Relaxed structures: Fm-3m Pt(100) on I-42m NiSi3P4(100)

13 cells of Pt(100) on 2 of NiSi3P4(100), with [05-1] along [010]; the film is strained by +3.0% and +2.8% in the plane and −4.9% along its normal. The learned potential PET-MAD placed the film on the substrate, for up to three pairs of terminations. DFT then relaxed up to 6 Å on each side of the interface, with the rest of the substrate held and the rest of the film rigid, and the same atoms of each slab alone.

The interface (Ni18P72Pt78Si54), relaxed in r2SCAN+rVV10:
222
Lattice="10.3096 0 0 0 10.3379 0 0 0 48" pbc="T T F"
P 4.309 2.112 7.381
P 9.464 2.112 7.381
P 0.665 3.817 7.36
P 5.82 3.817 7.36
Si 2.992 7.216 8.313
Si 8.147 7.216 8.313
Si 2.526 2.878 8.538
Si 7.68 2.878 8.538
Si 4.815 5.405 8.736
Si 9.97 5.405 8.736
Ni 4.633 0.559 8.874
Ni 9.788 0.559 8.874
P 1.307 1.265 9.676
P 6.462 1.265 9.676
P 3.951 8.951 9.651
P 9.106 8.951 9.651
P 1.39 6.361 9.863
P 6.545 6.361 9.863
P 3.64 4.067 10.137
P 8.795 4.067 10.137
Si 5.049 2.52 11.012
Si 10.204 2.52 11.012
Si 2.655 10.29 10.969
Si 7.809 10.29 10.969
Si 0.144 7.797 11.067
Si 5.299 7.797 11.067
Ni 2.431 5.259 11.427
Ni 7.586 5.259 11.427
P 3.894 1.187 12.417
P 9.049 1.187 12.417
P 1.215 3.823 12.386
P 6.37 3.823 12.386
P 3.898 6.489 12.365
P 9.053 6.489 12.365
P 1.304 9.158 12.429
P 6.459 9.158 12.429
Ni 0 0 13.676
Ni 5.155 0 13.676
Si 2.577 2.584 13.676
Si 7.732 2.584 13.676
Si 0 5.169 13.676
Si 5.155 5.169 13.676
Si 2.577 7.753 13.676
Si 7.732 7.753 13.676
P 1.245 1.228 14.921
P 6.4 1.228 14.921
P 3.91 9.11 14.921
P 9.064 9.11 14.921
P 3.823 3.942 15.008
P 8.977 3.942 15.008
P 1.332 6.396 15.008
P 6.487 6.396 15.008
Si 2.577 0 16.253
Si 7.732 0 16.253
Si 0 2.584 16.253
Si 5.155 2.584 16.253
Ni 2.577 5.169 16.253
Ni 7.732 5.169 16.253
Si 0 7.753 16.253
Si 5.155 7.753 16.253
P 1.332 3.942 17.499
P 6.487 3.942 17.499
P 3.823 6.396 17.499
P 8.977 6.396 17.499
P 3.91 1.228 17.586
P 9.064 1.228 17.586
P 1.245 9.11 17.586
P 6.4 9.11 17.586
Ni 0 0 18.831
Ni 5.155 0 18.831
Si 2.577 2.584 18.831
Si 7.732 2.584 18.831
Si 0 5.169 18.831
Si 5.155 5.169 18.831
Si 2.577 7.753 18.831
Si 7.732 7.753 18.831
P 1.245 1.228 20.076
P 6.4 1.228 20.076
P 3.91 9.11 20.076
P 9.064 9.11 20.076
P 3.823 3.942 20.163
P 8.977 3.942 20.163
P 1.332 6.396 20.163
P 6.487 6.396 20.163
Si 2.577 0 21.408
Si 7.732 0 21.408
Si 0 2.584 21.408
Si 5.155 2.584 21.408
Ni 2.577 5.169 21.408
Ni 7.732 5.169 21.408
Si 0 7.753 21.408
Si 5.155 7.753 21.408
P 3.91 1.228 22.74
P 9.064 1.228 22.74
P 1.332 3.942 22.654
P 6.487 3.942 22.654
P 3.823 6.396 22.654
P 8.977 6.396 22.654
P 1.245 9.11 22.74
P 6.4 9.11 22.74
Ni 0 0 23.986
Ni 5.155 0 23.986
Si 2.577 2.584 23.986
Si 7.732 2.584 23.986
Si 0 5.169 23.986
Si 5.155 5.169 23.986
Si 2.577 7.753 23.986
Si 7.732 7.753 23.986
P 1.24 1.217 25.236
P 6.358 1.272 25.241
P 3.874 9.144 25.243
P 9.038 9.12 25.198
P 3.818 3.932 25.35
P 8.971 3.913 25.309
P 1.389 6.373 25.313
P 6.476 6.42 25.31
Si 7.69 0.017 26.52
Ni 7.748 5.186 26.508
Si 0.017 7.742 26.46
Si 10.292 2.559 26.568
Ni 2.614 5.176 26.621
Si 5.139 7.788 26.552
Si 2.497 10.301 26.629
Si 5.134 2.608 26.664
P 9.035 6.44 27.696
P 1.238 3.963 27.799
P 6.524 4.014 27.823
P 3.931 6.421 27.847
P 9.055 1.135 27.908
P 6.433 9.1 27.887
P 3.735 1.241 28.027
P 1.174 8.995 27.952
Si 7.605 2.496 29.125
Si 8.22 8.07 29.075
Si 2.122 2.457 29.236
Si 0.086 5.386 29.166
Si 5.659 5.672 29.187
Ni 9.848 9.875 29.236
Ni 4.985 10.174 29.162
Si 2.618 7.68 29.275
P 4.446 3.366 30.171
Pt 2.656 10.014 30.211
P 6.497 0.851 30.267
Pt 0.658 1.505 30.732
Pt 7.088 6.769 30.666
P 9.129 2.911 30.816
Pt 1.467 6.269 30.772
Pt 9.569 7.986 31.029
Pt 2.448 3.707 31.219
Pt 9.253 5.114 31.175
Pt 8.416 0.281 31.296
Pt 3.745 7.75 31.323
Pt 4.489 1.363 31.372
Pt 6.647 3.067 31.396
Pt 4.911 5.292 31.354
Pt 6.01 9.166 31.373
P 0.85 9.507 31.453
Pt 8.798 2.617 33.097
Pt 1.588 8.137 33.127
Pt 0.032 0.274 33.242
Pt 2.37 1.774 33.203
Pt 0.737 4.272 33.182
Pt 7.192 5.041 33.167
Pt 3.033 5.765 33.207
Pt 5.579 7.269 33.233
Pt 3.951 9.729 33.236
Pt 6.428 0.915 33.317
Pt 4.668 3.362 33.32
Pt 9.519 6.603 33.338
Pt 7.956 8.811 33.29
Pt 8.358 0.612 35.139
Pt 4.363 1.368 35.124
Pt 0.387 2.224 35.12
Pt 6.752 2.976 35.105
Pt 2.719 3.791 35.13
Pt 9.093 4.548 35.129
Pt 5.131 5.345 35.116
Pt 3.547 7.734 35.118
Pt 5.948 9.307 35.148
Pt 2.001 10.15 35.116
Pt 1.179 6.187 35.16
Pt 7.503 6.92 35.163
Pt 9.932 8.578 35.152
Pt 10.298 0.194 36.986
Pt 6.333 0.989 36.986
Pt 2.367 1.784 36.986
Pt 8.712 2.579 36.986
Pt 4.747 3.375 36.986
Pt 0.781 4.17 36.986
Pt 7.126 4.965 36.986
Pt 3.161 5.76 36.986
Pt 9.505 6.556 36.986
Pt 5.54 7.351 36.986
Pt 1.574 8.146 36.986
Pt 7.919 8.941 36.986
Pt 3.954 9.736 36.986
Pt 8.318 0.591 38.852
Pt 4.353 1.386 38.852
Pt 0.387 2.181 38.852
Pt 6.732 2.976 38.852
Pt 2.767 3.772 38.852
Pt 9.111 4.567 38.852
Pt 5.146 5.362 38.852
Pt 1.18 6.157 38.852
Pt 7.525 6.952 38.852
Pt 3.56 7.748 38.852
Pt 9.904 8.543 38.852
Pt 5.939 9.338 38.852
Pt 1.974 10.133 38.852
Pt 10.301 0.191 40.672
Pt 6.336 0.986 40.672
Pt 2.371 1.782 40.672
Pt 8.715 2.577 40.672
Pt 4.75 3.372 40.672
Pt 0.785 4.167 40.672
Pt 7.129 4.963 40.672
Pt 3.164 5.758 40.672
Pt 9.508 6.553 40.672
Pt 5.543 7.348 40.672
Pt 1.578 8.143 40.672
Pt 7.922 8.939 40.672
Pt 3.957 9.734 40.672

The strained slab of Fm-3m Pt(100) alone (Pt78), relaxed in r2SCAN+rVV10:
78
Lattice="10.3096 0 0 0 10.3379 0 0 0 22.4" pbc="T T F"
Pt 8.268 0.592 6.62
Pt 4.302 1.386 6.62
Pt 0.337 2.182 6.62
Pt 6.682 2.977 6.62
Pt 2.716 3.772 6.62
Pt 9.061 4.568 6.62
Pt 5.095 5.362 6.62
Pt 1.129 6.158 6.62
Pt 7.474 6.954 6.62
Pt 3.507 7.748 6.62
Pt 9.852 8.544 6.62
Pt 5.888 9.34 6.62
Pt 1.922 10.134 6.62
Pt 10.249 0.194 8.434
Pt 6.284 0.99 8.434
Pt 2.319 1.784 8.435
Pt 8.664 2.58 8.434
Pt 4.698 3.375 8.434
Pt 0.733 4.17 8.434
Pt 7.077 4.966 8.434
Pt 3.112 5.76 8.434
Pt 9.456 6.556 8.434
Pt 5.49 7.351 8.433
Pt 1.525 8.146 8.435
Pt 7.87 8.942 8.434
Pt 3.905 9.736 8.434
Pt 8.266 0.592 10.281
Pt 4.301 1.387 10.281
Pt 0.336 2.182 10.282
Pt 6.68 2.978 10.281
Pt 2.715 3.773 10.281
Pt 9.059 4.568 10.281
Pt 5.094 5.363 10.281
Pt 1.129 6.158 10.281
Pt 7.472 6.954 10.281
Pt 3.507 7.748 10.281
Pt 9.851 8.544 10.281
Pt 5.887 9.339 10.281
Pt 1.921 10.134 10.282
Pt 10.248 0.194 12.134
Pt 6.283 0.99 12.134
Pt 2.318 1.785 12.134
Pt 8.662 2.58 12.134
Pt 4.697 3.375 12.134
Pt 0.732 4.17 12.134
Pt 7.076 4.966 12.134
Pt 3.111 5.761 12.134
Pt 9.455 6.556 12.134
Pt 5.49 7.351 12.134
Pt 1.525 8.147 12.134
Pt 7.869 8.942 12.134
Pt 3.904 9.737 12.134
Pt 8.268 0.591 14.001
Pt 4.303 1.387 14.001
Pt 0.338 2.182 14.001
Pt 6.682 2.977 14.001
Pt 2.717 3.772 14.001
Pt 9.061 4.567 14.001
Pt 5.096 5.363 14.001
Pt 1.131 6.158 14.001
Pt 7.475 6.953 14.001
Pt 3.51 7.748 14.001
Pt 9.854 8.543 14.001
Pt 5.889 9.339 14.001
Pt 1.924 10.134 14.001
Pt 10.252 0.192 15.82
Pt 6.287 0.987 15.82
Pt 2.321 1.782 15.82
Pt 8.666 2.578 15.82
Pt 4.7 3.373 15.82
Pt 0.735 4.168 15.82
Pt 7.08 4.963 15.82
Pt 3.114 5.758 15.82
Pt 9.459 6.554 15.82
Pt 5.493 7.349 15.82
Pt 1.528 8.144 15.82
Pt 7.873 8.939 15.82
Pt 3.907 9.735 15.82

The interface (Ni18P72Pt78Si54), relaxed in r2SCAN+rVV10:
222
Lattice="10.3096 0 0 0 10.3379 0 0 0 48" pbc="T T F"
P 1.704 4.576 7.355
P 6.859 4.576 7.355
P 3.296 6.228 7.419
P 8.451 6.228 7.419
Si 2.792 2.784 8.411
Si 7.947 2.784 8.411
Si 5.099 5.339 8.687
Si 10.254 5.339 8.687
Si 2.261 7.88 8.757
Si 7.415 7.88 8.757
Ni 0.871 9.695 9.088
Ni 6.026 9.695 9.088
P 1.3 1.422 9.646
P 6.455 1.422 9.646
P 4.037 9.04 9.747
P 9.192 9.04 9.747
P 3.863 3.975 10.02
P 9.018 3.975 10.02
P 1.308 6.384 10.168
P 6.463 6.384 10.168
Si 2.551 10.32 10.934
Si 7.705 10.32 10.934
Si 5.148 2.533 11.145
Si 10.303 2.533 11.145
Ni 2.603 5.135 11.334
Ni 7.757 5.135 11.334
Si 0.029 7.822 11.254
Si 5.183 7.822 11.254
P 1.305 3.881 12.445
P 6.46 3.881 12.445
P 3.869 1.187 12.46
P 9.023 1.187 12.46
P 3.838 6.439 12.464
P 8.993 6.439 12.464
P 1.314 9.171 12.513
P 6.469 9.171 12.513
Ni 0 0 13.752
Ni 5.155 0 13.752
Si 2.577 2.584 13.752
Si 7.732 2.584 13.752
Si 0 5.169 13.752
Si 5.155 5.169 13.752
Si 2.577 7.753 13.752
Si 7.732 7.753 13.752
P 1.245 1.228 14.997
P 6.4 1.228 14.997
P 3.91 9.11 14.997
P 9.064 9.11 14.997
P 3.823 3.942 15.084
P 8.977 3.942 15.084
P 1.332 6.396 15.084
P 6.487 6.396 15.084
Si 2.577 0 16.33
Si 7.732 0 16.33
Si 0 2.584 16.33
Si 5.155 2.584 16.33
Ni 2.577 5.169 16.33
Ni 7.732 5.169 16.33
Si 0 7.753 16.33
Si 5.155 7.753 16.33
P 1.332 3.942 17.575
P 6.487 3.942 17.575
P 3.823 6.396 17.575
P 8.977 6.396 17.575
P 3.91 1.228 17.662
P 9.064 1.228 17.662
P 1.245 9.11 17.662
P 6.4 9.11 17.662
Ni 0 0 18.907
Ni 5.155 0 18.907
Si 2.577 2.584 18.907
Si 7.732 2.584 18.907
Si 0 5.169 18.907
Si 5.155 5.169 18.907
Si 2.577 7.753 18.907
Si 7.732 7.753 18.907
P 1.245 1.228 20.152
P 6.4 1.228 20.152
P 3.823 3.942 20.239
P 8.977 3.942 20.239
P 1.332 6.396 20.239
P 6.487 6.396 20.239
P 3.91 9.11 20.152
P 9.064 9.11 20.152
Si 2.577 0 21.485
Si 7.732 0 21.485
Si 0 2.584 21.485
Si 5.155 2.584 21.485
Ni 2.577 5.169 21.485
Ni 7.732 5.169 21.485
Si 0 7.753 21.485
Si 5.155 7.753 21.485
P 1.332 3.942 22.73
P 6.487 3.942 22.73
P 3.823 6.396 22.73
P 8.977 6.396 22.73
P 3.91 1.228 22.817
P 9.064 1.228 22.817
P 1.245 9.11 22.817
P 6.4 9.11 22.817
Ni 0 0 24.062
Ni 5.155 0 24.062
Si 2.577 2.584 24.062
Si 7.732 2.584 24.062
Si 0 5.169 24.062
Si 5.155 5.169 24.062
Si 2.577 7.753 24.062
Si 7.732 7.753 24.062
P 6.406 1.238 25.258
P 1.208 1.257 25.337
P 3.869 9.134 25.338
P 9.07 9.118 25.287
P 3.825 3.927 25.407
P 8.966 3.929 25.425
P 1.378 6.374 25.404
P 6.488 6.373 25.375
Si 7.754 0.064 26.592
Si 5.193 2.577 26.618
Si 5.168 7.727 26.599
Si 0.058 7.777 26.603
Si 0.012 2.631 26.734
Ni 7.612 5.062 26.651
Ni 2.665 5.21 26.688
Si 2.455 10.32 26.712
P 8.835 6.536 27.653
P 3.986 1.13 27.918
P 1.37 4.026 27.936
P 6.43 9.134 27.873
P 6.475 3.741 28.008
P 3.939 6.435 27.96
P 8.994 1.233 28.054
P 1.262 9.009 28.127
Si 10.212 5.419 28.936
Si 8.255 8.299 29.027
Ni 4.895 9.936 29.198
Si 5.097 4.973 29.32
Ni 9.92 9.976 29.276
Si 3.367 8.178 29.442
Si 7.174 1.914 29.494
P 9.457 3.478 29.866
P 3.518 1.925 29.953
P 6.593 7.01 30.056
Pt 1.473 3.128 30.207
P 0.954 6.861 30.351
Pt 7.238 9.989 30.478
Si 1.039 0.842 30.655
Pt 3.877 3.967 31.029
Pt 5.14 8.317 31.143
Pt 3.119 10.27 31.089
Pt 5.465 1.603 31.183
Pt 2.966 6.552 31.169
Pt 8.483 7.453 31.321
Pt 7.827 3.128 31.382
Pt 10.163 5.129 31.383
Pt 6.24 5.278 31.378
Pt 0.518 8.798 31.388
Pt 9.259 0.851 31.569
Pt 1.19 0.582 33.129
Pt 1.983 4.444 33.064
Pt 3.518 2.076 33.176
Pt 9.928 2.939 33.246
Pt 2.737 8.448 33.151
Pt 5.049 10.006 33.25
Pt 5.883 3.548 33.329
Pt 8.216 5.25 33.298
Pt 4.359 5.978 33.284
Pt 0.293 6.88 33.334
Pt 6.603 7.618 33.31
Pt 7.322 1.183 33.352
Pt 8.917 9.218 33.374
Pt 3.051 0.079 35.109
Pt 9.481 0.89 35.116
Pt 1.534 2.481 35.103
Pt 3.843 4.032 35.127
Pt 10.288 4.846 35.136
Pt 2.309 6.425 35.099
Pt 4.627 8.014 35.146
Pt 0.736 8.849 35.132
Pt 5.408 1.64 35.194
Pt 7.885 3.238 35.156
Pt 6.251 5.6 35.189
Pt 8.623 7.212 35.183
Pt 7.004 9.599 35.204
Pt 1.099 0.461 37
Pt 7.444 1.256 37
Pt 3.478 2.051 37
Pt 9.823 2.846 37
Pt 5.858 3.642 37
Pt 1.892 4.437 37
Pt 8.237 5.232 37
Pt 4.271 6.027 37
Pt 0.306 6.823 37
Pt 6.651 7.618 37
Pt 2.685 8.413 37
Pt 9.03 9.208 37
Pt 5.065 10.004 37
Pt 3.084 0.062 38.866
Pt 9.429 0.858 38.866
Pt 5.464 1.653 38.866
Pt 1.498 2.448 38.866
Pt 7.843 3.243 38.866
Pt 3.878 4.038 38.866
Pt 10.222 4.834 38.866
Pt 6.257 5.629 38.866
Pt 2.291 6.424 38.866
Pt 8.636 7.219 38.866
Pt 4.67 8.015 38.866
Pt 0.705 8.81 38.866
Pt 7.05 9.605 38.866
Pt 1.103 0.458 40.685
Pt 7.447 1.254 40.685
Pt 3.482 2.049 40.685
Pt 9.826 2.844 40.685
Pt 5.861 3.639 40.685
Pt 1.896 4.434 40.685
Pt 8.24 5.23 40.685
Pt 4.275 6.025 40.685
Pt 0.31 6.82 40.685
Pt 6.654 7.615 40.685
Pt 2.689 8.411 40.685
Pt 9.033 9.206 40.685
Pt 5.068 10.001 40.685
